Relaxed structures from a DFT study of an N vacancy near the interface of Al2O3 on Al0.25Ga0.75N(0001)

They can include metastable forms and reference structures, such as a clean host or a free molecule. Learned potentials proposed many of the starting structures, and made any amorphous part.

A periodic cell (Al142Ga112H8N149O158, net moment 1 μB), relaxed in HSE06:
569
Lattice="11.037 11.47 0 -11.92 11.47 0 -0.3357 -0.4538 23.5157" pbc="T T T"
N -8.431 12.359 0.013
N 3.047 12.361 0.019
N -6.343 14.651 0.036
N 2.528 4.007 0.112
N -0.535 4.798 0.11
N -3.641 5.499 0.076
N 0.798 10.098 0.066
N 5.133 14.654 0.051
N 2.086 15.473 0.124
N -0.972 16.267 0.121
N -4.079 16.969 0.071
N 0.357 21.566 0.068
N 0.353 1.687 0.2
N 4.71 6.3 0.198
N -4.563 8.598 0.193
N 6.919 8.601 0.189
N -0.088 13.157 0.208
N -3.199 13.871 0.159
N 8.28 13.873 0.16
N 4.265 17.764 0.213
N 1.732 7.093 0.273
N -1.443 7.849 0.33
N -7.536 9.333 0.259
N 3.945 9.337 0.254
N -2.369 10.926 0.333
N 9.113 10.928 0.333
N -5.389 11.637 0.323
N 6.092 11.64 0.326
N 1.29 18.556 0.288
N -1.882 19.318 0.33
Al -6.751 12.933 0.727
Al 4.729 12.934 0.733
Ga -9.74 13.655 0.714
Ga 1.738 13.653 0.728
Ga -4.574 15.192 0.688
Ga 6.905 15.192 0.695
Ga -1.003 3.01 0.754
Ga 1.214 5.266 0.786
Ga -1.911 6.004 0.809
Ga -4.945 6.768 0.786
Al 3.484 7.58 0.842
Ga -8.916 10.63 0.762
Ga 2.563 10.63 0.761
Ga -0.527 11.345 0.812
Ga -1.448 14.479 0.757
Ga -7.596 15.942 0.751
Ga 3.875 15.938 0.774
Ga 0.777 16.728 0.809
Ga -2.351 17.474 0.811
Ga -5.383 18.24 0.778
Ga -0.965 22.817 0.813
Ga 0.35 8.36 0.852
Ga -2.817 9.098 0.903
Ga 8.665 9.099 0.902
Al -5.819 9.841 0.868
Al 5.662 9.842 0.863
Al -3.643 12.192 0.887
Al 7.84 12.195 0.889
Al 3.041 19.049 0.854
Ga -0.089 19.828 0.857
N -0.962 2.974 2.71
N 4.326 4.503 2.704
N 1.225 5.321 2.736
N -4.963 6.803 2.742
N 6.522 6.807 2.733
N 3.394 7.569 2.729
N 5.656 9.898 2.75
N -8.934 10.678 2.724
N 2.545 10.675 2.722
N -6.758 12.871 2.671
N 4.725 12.869 2.678
N 1.706 13.643 2.704
N -9.768 13.653 2.686
N -1.411 14.444 2.71
N -4.527 15.2 2.688
N 6.956 15.198 2.697
N 3.87 15.964 2.734
N 2.951 19.037 2.741
N -1.873 6.018 2.766
N 0.385 8.317 2.793
N -2.762 9.095 2.82
N 8.723 9.098 2.819
N -5.827 9.897 2.755
N -0.539 11.377 2.755
N 10.948 11.381 2.757
N -3.689 12.157 2.767
N 7.799 12.16 2.768
N 0.793 16.776 2.763
N -2.312 17.488 2.766
N -0.053 19.782 2.798
Ga 2.551 4.002 3.294
Ga 4.751 6.293 3.342
Ga 3.863 9.373 3.345
Al -5.431 11.661 3.346
Al 6.059 11.659 3.341
Al -8.488 12.415 3.337
Al 2.997 12.406 3.338
Ga -6.288 14.667 3.315
Ga 5.195 14.668 3.324
Ga 2.103 15.449 3.348
Ga 0.376 1.708 3.36
Ga -0.532 4.752 3.376
Ga -3.652 5.507 3.36
Al 1.676 7.055 3.365
Ga -1.417 7.811 3.382
Ga -4.535 8.584 3.409
Ga 6.951 8.586 3.404
Ga -7.62 9.375 3.353
Ga 0.802 10.123 3.398
Ga -2.325 10.894 3.396
Ga 9.164 10.897 3.396
Ga -0.083 13.172 3.356
Ga -3.192 13.949 3.356
Ga 8.298 13.951 3.362
Ga -0.976 16.22 3.383
Ga -4.094 16.977 3.356
Ga 4.305 17.759 3.357
Al 1.235 18.518 3.379
Ga -1.856 19.28 3.384
Ga 0.364 21.591 3.401
N 2.561 4.051 5.221
N 6.082 11.654 5.243
N 0.341 1.732 5.324
N -2.68 2.479 5.328
N -0.551 4.707 5.341
N -3.669 5.546 5.316
N -6.689 6.318 5.315
N 4.801 6.333 5.3
N 1.659 7.054 5.266
N -1.45 7.841 5.335
N -7.65 9.396 5.304
N 3.838 9.396 5.297
N -10.658 10.127 5.346
N 0.818 10.135 5.344
N -5.418 11.659 5.25
N -8.534 12.385 5.252
N 2.961 12.371 5.256
N -0.134 13.195 5.315
N -3.144 13.947 5.316
N -6.282 14.685 5.276
N 5.207 14.687 5.284
N 2.101 15.447 5.301
N -0.996 16.177 5.343
N -4.113 17.015 5.311
N 1.219 18.506 5.278
N -1.887 19.308 5.336
N -4.499 8.567 5.361
N 6.99 8.57 5.356
N -2.317 10.843 5.35
N 9.179 10.845 5.351
Ga -4.057 3.734 5.919
Ga 4.325 4.524 5.862
Ga 1.224 5.267 5.922
Ga -1.874 6.026 5.919
Al -4.952 6.808 5.911
Al 6.532 6.813 5.904
Ga -8.055 7.588 5.918
Ga 3.427 7.589 5.904
Ga 0.341 8.335 5.932
Al -2.752 9.088 5.931
Al 8.737 9.089 5.929
Ga -5.858 9.875 5.916
Ga 5.631 9.873 5.911
Al -8.938 10.649 5.928
Al 2.546 10.636 5.922
Ga -3.651 12.153 5.927
Ga 7.849 12.153 5.926
Ga -6.776 12.906 5.915
Ga 4.734 12.902 5.9
Ga 1.651 13.664 5.945
Al -1.423 14.428 5.947
Ga -4.514 15.203 5.914
Ga 3.878 15.978 5.891
Ga -2.319 17.495 5.921
Ga -0.097 19.799 5.939
Ga -0.078 -0.07 5.96
Ga 2.13 2.291 5.975
Al -0.947 2.953 5.957
Ga -0.54 11.393 5.962
Ga 0.778 16.724 5.951
N 4.278 4.503 7.809
N -4.945 6.805 7.8
N 6.531 6.806 7.794
N -2.731 9.096 7.828
N 8.748 9.09 7.827
N -8.928 10.601 7.828
N 2.562 10.608 7.824
N 3.831 15.962 7.834
N -0.064 -0.076 7.922
N -0.924 2.872 7.882
N -4.025 3.694 7.873
N 1.249 5.221 7.906
N -1.855 6.001 7.863
N -8.05 7.621 7.872
N 3.43 7.624 7.86
N 0.345 8.314 7.882
N -5.904 9.877 7.865
N 5.583 9.877 7.86
N -0.511 11.418 7.92
N -3.665 12.175 7.887
N 7.846 12.172 7.888
N -6.845 12.916 7.872
N 4.719 12.915 7.852
N 1.613 13.695 7.924
N -1.43 14.37 7.859
N -4.498 15.163 7.869
N 0.807 16.69 7.928
N -2.309 17.474 7.863
N -0.099 19.774 7.89
Al 2.583 3.977 8.405
Ga -6.722 6.298 8.414
Ga 4.757 6.305 8.406
Ga -4.525 8.621 8.438
Ga 6.956 8.614 8.436
Ga -6.311 14.692 8.436
Ga 5.192 14.703 8.437
Al -2.714 2.44 8.464
Ga -0.566 4.709 8.505
Ga -3.635 5.522 8.467
Ga 1.679 7.056 8.499
Ga -1.424 7.79 8.501
Al -7.631 9.383 8.473
Al 3.853 9.38 8.463
Ga -10.67 10.078 8.546
Ga 0.802 10.095 8.532
Ga -2.3 10.887 8.498
Ga 9.182 10.87 8.501
Ga -5.465 11.67 8.504
Ga 6.058 11.661 8.501
Ga 2.952 12.391 8.507
Al -0.117 13.157 8.541
Al -3.183 13.915 8.458
Al 2.131 15.436 8.478
Ga -1.017 16.183 8.504
Ga -4.087 16.985 8.464
Ga 1.236 18.516 8.508
Ga -1.867 19.253 8.505
Al 0.324 1.607 8.633
Ga -8.674 12.414 8.556
N -2.703 2.466 10.346
N 2.636 3.947 10.331
N -6.709 6.273 10.334
N 4.761 6.269 10.326
N -3.148 13.938 10.341
N -3.667 5.533 10.416
N -1.419 7.756 10.448
N -4.543 8.696 10.373
N 6.931 8.69 10.371
N -7.63 9.406 10.371
N 3.85 9.408 10.361
N -2.267 10.881 10.445
N 9.21 10.871 10.45
N -6.323 14.731 10.373
N 5.163 14.736 10.374
N 2.21 15.444 10.39
N -4.115 17 10.414
N -0.606 4.691 10.474
N 1.693 7.018 10.471
N -10.633 10.031 10.515
N 0.849 10.039 10.498
N -5.463 11.673 10.465
N 6.018 11.671 10.463
N -8.545 12.339 10.545
N 2.925 12.357 10.478
N -0.14 13.148 10.494
N -1.047 16.163 10.476
N 1.251 18.489 10.483
N -1.863 19.22 10.453
N 0.277 1.662 10.554
Ga -4.076 3.713 10.915
Ga 1.234 5.186 10.871
Ga -4.523 15.18 10.914
Ga 0.79 16.662 10.89
Al 4.373 4.547 10.967
Ga -4.975 6.864 10.957
Ga 6.496 6.857 10.956
Ga -7.983 7.589 10.971
Ga 3.493 7.591 10.966
Ga -2.734 9.104 10.998
Ga 8.74 9.094 11.001
Al -5.889 9.905 10.988
Al 5.59 9.902 10.984
Ga -6.796 12.975 11.041
Ga 4.681 12.979 11.024
Al -1.467 14.398 11.04
Al 3.942 16.026 10.984
Ga 2.08 2.206 11.072
Al -1.034 2.934 11.062
Ga 0.339 8.249 11.137
Al -8.929 10.58 11.136
Al 2.551 10.597 11.107
Ga -3.643 12.155 11.052
Ga 7.838 12.151 11.057
Ga 1.641 13.695 11.064
Ga -0.106 19.711 11.149
Ga -1.941 6.009 11.169
Ga -11.991 11.258 11.212
Ga -0.503 11.281 11.179
Ga -2.388 17.472 11.17
H -3.606 12.187 12.592
H 7.881 12.181 12.597
O 1.167 4.991 12.704
O -4.87 7.343 12.723
O 6.599 7.341 12.72
O -6.146 9.901 12.729
O 5.329 9.9 12.725
O -4.588 14.838 12.749
O 6.894 14.834 12.748
O -7.2 16.221 12.736
O 0.714 16.451 12.721
O -7.594 7.473 12.773
O 3.877 7.473 12.768
O -2.402 8.953 12.819
O 4.298 13.487 12.844
O 4.295 16.224 12.751
O -2.851 20.42 12.823
O -1.08 2.988 12.881
O -8.895 10.755 12.935
O 2.592 10.783 12.904
O -7.177 13.492 12.861
O -1.517 14.441 12.867
O 1.88 2.443 12.992
O -2.469 6.107 13.006
O 0.241 7.871 13.04
O -0.239 10.724 12.986
O 1.437 13.89 12.988
O -2.917 17.576 13.007
O -0.687 22.179 13.008
O -0.206 19.332 13.051
Al -3.313 7.642 13.556
Al 5.251 14.847 13.626
Al -6.23 14.854 13.627
Al -3.764 19.108 13.556
Al 0.511 3.573 13.67
Al -6.148 8.286 13.694
Al 5.322 8.286 13.69
Al -3.167 14.316 13.748
Al 0.069 15.022 13.665
Al -2.728 2.848 13.758
Al 3.993 6.029 13.791
Al 0.842 6.369 13.774
Al -7.31 10.723 13.841
Al 4.165 10.729 13.832
Al 3.558 17.504 13.797
Al 0.398 17.831 13.787
Al -0.897 9.19 13.942
Al -8.595 13.636 13.99
Al 2.887 13.624 13.981
Al -1.347 20.645 13.957
Al -10.335 11.135 14.203
Al 1.14 11.149 14.186
O -0.356 5.344 14.586
O 2.411 6.166 14.644
O -3.226 12.746 14.622
O 8.256 12.742 14.623
O -0.807 16.82 14.598
O 1.974 17.632 14.648
Al -2.139 5.701 14.795
O -4.502 8.556 14.751
O 6.969 8.553 14.751
O -6.37 11.86 14.821
O 5.109 11.865 14.813
O -7.766 15.009 14.848
O 3.717 14.986 14.847
Al -2.586 17.171 14.795
O -6.365 6.771 14.912
O 5.106 6.77 14.907
O -7.222 9.295 14.872
O 4.248 9.3 14.865
O -1.874 7.595 14.986
O 2.666 12.149 14.991
O -8.815 12.16 15
O -2.895 15.421 15.05
O -2.32 19.069 14.989
O 0.449 0.788 15.073
O -2.449 3.953 15.056
O 0.749 9.643 15.12
O -1.995 10.191 15.111
O 9.48 10.188 15.12
O 0.003 12.264 15.065
O -5.225 14.378 15.084
O 6.263 14.376 15.079
O 0.307 21.102 15.134
Al -1.749 11.914 15.259
Al 9.733 11.909 15.262
O 0.846 3.346 15.402
Al -4.871 12.55 15.434
Al 6.61 12.546 15.432
O 0.403 14.817 15.399
O -3.95 5.849 15.534
O -4.395 17.318 15.529
Al -3.463 9.538 15.836
Al 8.01 9.534 15.838
Al -4.961 7.235 16.006
Al 6.511 7.231 16.004
Al -3.972 4.136 16.183
Al -4.415 15.605 16.183
Al -0.113 4.736 16.327
Al -0.558 16.208 16.328
Al 2.361 6.346 16.415
O -4.198 11.005 16.405
O 7.274 11.002 16.405
Al -7.401 12.219 16.356
Al 4.079 12.218 16.352
Al 1.922 17.811 16.419
Al 0.555 1.925 16.558
Al -7.443 9.023 16.561
Al 4.032 9.025 16.555
Al 0.111 13.397 16.557
Al -7.562 15.329 16.592
Al 3.915 15.322 16.589
O -8.957 8.092 16.735
O 2.516 8.098 16.727
O -1.164 1.285 16.779
O -1.723 5.686 16.814
Al 0.99 9.105 16.77
O -1.606 12.754 16.778
O -2.17 17.157 16.818
Al 0.55 20.564 16.781
O 0.746 6.138 16.862
Al -1.828 7.467 16.907
O 0.305 17.607 16.865
Al -2.275 18.937 16.912
O -3.485 8.17 16.976
O -5.761 12.798 17.035
O 5.717 12.799 17.03
O -3.933 19.636 16.977
O -8.095 13.734 17.139
O 3.381 13.728 17.137
O -6.162 7.94 17.224
O 5.309 7.94 17.219
O -5.984 15.886 17.235
O 5.493 15.878 17.23
O 3.273 5.114 17.291
O -0.671 8.774 17.301
O -7.524 10.655 17.3
O 3.955 10.656 17.297
O 2.832 16.575 17.289
O -1.113 20.239 17.308
O -0.201 3.41 17.555
O -0.644 14.88 17.554
O -2.984 3.703 17.67
O -3.425 15.171 17.668
Al -4.75 11.749 17.928
Al 6.727 11.751 17.927
Al -1.864 2.384 17.952
O -10.408 12.796 18.002
O 1.069 12.796 17.998
Al -2.305 13.853 17.952
O -9.915 9.798 18.366
O 1.562 9.803 18.36
Al -2.397 5.243 18.559
O -3.428 12.57 18.647
O 8.049 12.571 18.645
Al -2.838 16.712 18.56
Al -8.651 13.705 18.818
Al 2.824 13.704 18.815
O -1.754 7.106 18.857
Al -6.413 7.582 18.947
Al 5.065 7.586 18.944
O -2.197 18.577 18.863
Al -1.198 9.214 18.973
Al -1.639 20.681 18.979
O -5.575 10.703 19.088
O 5.902 10.706 19.087
Al -10.398 11.382 19.102
Al 1.08 11.385 19.1
Al -6.03 16.017 19.057
Al 5.446 16.015 19.051
O 2.106 3.592 19.219
Al 2.924 5.223 19.242
O -2.795 10.015 19.222
O 8.683 10.017 19.22
Al -7.395 10.566 19.215
Al 4.082 10.569 19.213
O -0.634 10.926 19.184
O 1.663 15.06 19.219
Al 2.484 16.689 19.247
O -1.075 22.394 19.186
Al 0.277 3.362 19.337
O 4.648 5.923 19.305
O -7.74 8.728 19.264
O 3.737 8.732 19.261
Al -0.166 14.833 19.338
O 4.205 17.389 19.301
O 1.679 6.564 19.357
O 1.239 18.031 19.36
O -0.926 2.062 19.482
O -0.838 4.839 19.502
Al 1.938 8.367 19.526
O -8.522 11.992 19.471
O 2.954 11.995 19.47
O -1.366 13.533 19.483
O -7.133 14.665 19.533
O 4.343 14.665 19.533
O -1.277 16.31 19.5
Al 1.499 19.834 19.532
O -3.954 5.119 19.576
Al -2.076 11.863 19.569
Al 9.402 11.863 19.568
O -4.391 16.588 19.578
Al -0.189 6.573 19.694
Al -4.371 9.604 19.732
Al 7.107 9.607 19.73
Al -0.63 18.041 19.697
O -4.993 8.016 19.816
O 6.487 8.019 19.811
O 0.111 8.428 19.956
O -0.329 19.895 19.961
O -10.337 11.121 21.019
O 1.139 11.125 21.019
O 0.541 3.528 21.218
O 3.04 5.042 21.17
O -7.5 10.526 21.191
O 3.977 10.531 21.189
O -5.209 13.474 21.224
O 6.263 13.472 21.232
O 0.101 14.998 21.222
O 2.599 16.508 21.177
O -9.436 8.586 21.349
O 2.041 8.59 21.345
O -2.636 11.997 21.294
O 8.84 11.999 21.293
O -8.52 13.672 21.424
O 2.959 13.673 21.431
Al -6.698 14.326 21.42
Al 4.776 14.328 21.423
O -6.132 16.152 21.422
O 5.342 16.15 21.43
O -2.556 3.766 21.478
Al -3.898 5.045 21.518
O -0.676 6.288 21.456
O -4.248 9.674 21.502
O 7.23 9.677 21.499
Al -8.74 11.844 21.547
O -2.991 15.236 21.482
Al -4.335 16.516 21.517
O -1.116 17.755 21.46
O -3.471 6.843 21.612
O -6.665 7.556 21.605
O 4.816 7.564 21.598
O -1.461 9.197 21.63
Al 0.468 9.521 21.631
Al 2.737 11.846 21.55
O -3.911 18.315 21.61
O -1.903 20.668 21.629
Al 0.028 20.989 21.633
Al 2.236 3.557 21.743
Al -0.897 4.464 21.706
Al -1.334 15.934 21.718
Al 4.463 5.817 21.845
Al -4.864 7.992 21.763
Al 6.617 7.995 21.759
Al -3.595 13.509 21.778
Al 7.88 13.509 21.779
Al 1.793 15.026 21.755
Al -7.816 8.922 21.908
Al 3.663 8.926 21.903
Al 4.019 17.282 21.861
Al -1.86 7.46 22.019
Al -2.738 10.395 22.03
Al 8.741 10.396 22.029
Al -2.3 18.93 22.019
H 0.006 1.21 22.697
H -0.43 12.682 22.704
H 1.368 6.672 22.77
H -5.695 11.161 22.815
H 5.787 11.168 22.818
H 0.925 18.126 22.785
